Relaxed structures: P4/mmm FePt(100) on P42/mnm SnO2(100)

3 cells of FePt(100) on 2 of SnO2(100), with [011] along [010]; the film is strained by +3.8% and −3.3% in the plane and −0.3% along its normal. The learned potential PET-MAD placed the film on the substrate, for up to three pairs of terminations. DFT then relaxed up to 6 Å on each side of the interface, with the rest of the substrate held and the rest of the film rigid, and the same atoms of each slab alone.

The interface (15 Fe, 32 O, 15 Pt and 16 Sn atoms), relaxed in r2SCAN+rVV10:
78
Lattice="0 4.7519 0 -6.4097 0 0 0 0 46.08" pbc="T T F"
O -3.206 1.725 6.847
O -0.001 1.725 6.847
Sn -4.808 2.321 7.881
Sn -1.603 2.321 7.881
O -3.205 3.425 8.74
O 0 3.425 8.74
O -4.809 0.973 9.398
O -1.604 0.973 9.398
Sn -3.206 0.005 10.283
Sn -0.001 0.005 10.283
O -4.809 3.822 11.19
O -1.604 3.822 11.19
O -3.205 1.451 11.742
O 0 1.451 11.742
Sn -4.807 2.376 12.655
Sn -1.602 2.376 12.655
O -3.205 3.3 13.578
O 0 3.3 13.578
O -4.807 0.923 14.107
O -1.602 0.923 14.107
Sn -3.205 0 15.031
Sn 0 0 15.031
O -4.807 3.828 15.954
O -1.602 3.828 15.954
O -3.205 1.452 16.483
O 0 1.452 16.483
Sn -4.807 2.376 17.407
Sn -1.602 2.376 17.407
O -3.205 3.3 18.33
O 0 3.3 18.33
O -4.807 0.923 18.859
O -1.602 0.923 18.859
Sn -3.205 0 19.783
Sn 0 0 19.783
O -4.815 3.842 20.724
O -1.611 3.859 20.749
O -3.217 1.484 21.196
O -0.046 1.459 21.232
Sn -4.832 2.36 22.126
Sn -1.641 2.375 22.154
O -0.016 3.228 23.143
O -3.247 3.204 23.163
O -4.843 0.761 23.418
O -1.732 0.899 23.614
Sn -0.088 0.095 24.416
Sn -3.3 4.696 24.579
O -1.329 3.742 25.584
O -5.965 1.454 25.78
Fe -0.58 2.581 27.018
Fe -4.785 0.91 27.204
Fe -2.667 4.163 27.168
Pt -2.67 1.801 28.316
Pt -4.861 3.318 28.336
Pt -0.563 0.18 28.441
Fe -4.827 0.966 29.747
Fe -2.73 4.15 29.738
Fe -0.575 2.564 29.752
Pt -0.583 0.183 31.118
Pt -2.717 1.77 31.079
Pt -4.855 3.348 31.085
Fe -4.856 0.977 32.419
Fe -0.583 2.561 32.419
Fe -2.72 4.145 32.419
Pt -0.583 0.185 33.779
Pt -2.72 1.769 33.779
Pt -4.856 3.353 33.779
Fe -4.856 0.977 35.139
Fe -0.583 2.561 35.139
Fe -2.72 4.145 35.139
Pt -0.583 0.185 36.499
Pt -2.72 1.769 36.499
Pt -4.856 3.353 36.499
Fe -4.856 0.977 37.858
Fe -0.583 2.561 37.858
Fe -2.72 4.145 37.858
Pt -0.583 0.185 39.218
Pt -2.72 1.769 39.218
Pt -4.856 3.353 39.218

The strained slab of P4/mmm FePt(100) alone (15 Fe and 15 Pt atoms), relaxed in r2SCAN+rVV10:
30
Lattice="0 4.7519 0 -6.4097 0 0 0 0 25.6" pbc="T T F"
Fe -4.918 0.951 6.952
Fe -0.645 2.535 6.952
Fe -2.781 4.119 6.952
Pt -0.644 0.159 8
Pt -2.781 1.743 8
Pt -4.917 3.327 8
Fe -4.917 0.95 9.422
Fe -0.644 2.534 9.422
Fe -2.781 4.118 9.422
Pt -0.644 0.158 10.772
Pt -2.78 1.742 10.772
Pt -4.917 3.326 10.772
Fe -4.916 0.95 12.12
Fe -0.643 2.534 12.12
Fe -2.78 4.118 12.12
Pt -0.643 0.158 13.48
Pt -2.78 1.742 13.48
Pt -4.916 3.326 13.48
Fe -4.916 0.95 14.84
Fe -0.643 2.534 14.84
Fe -2.78 4.118 14.84
Pt -0.643 0.158 16.2
Pt -2.78 1.742 16.2
Pt -4.916 3.326 16.2
Fe -4.916 0.95 17.56
Fe -0.643 2.534 17.56
Fe -2.78 4.118 17.56
Pt -0.643 0.158 18.92
Pt -2.78 1.742 18.92
Pt -4.916 3.326 18.92
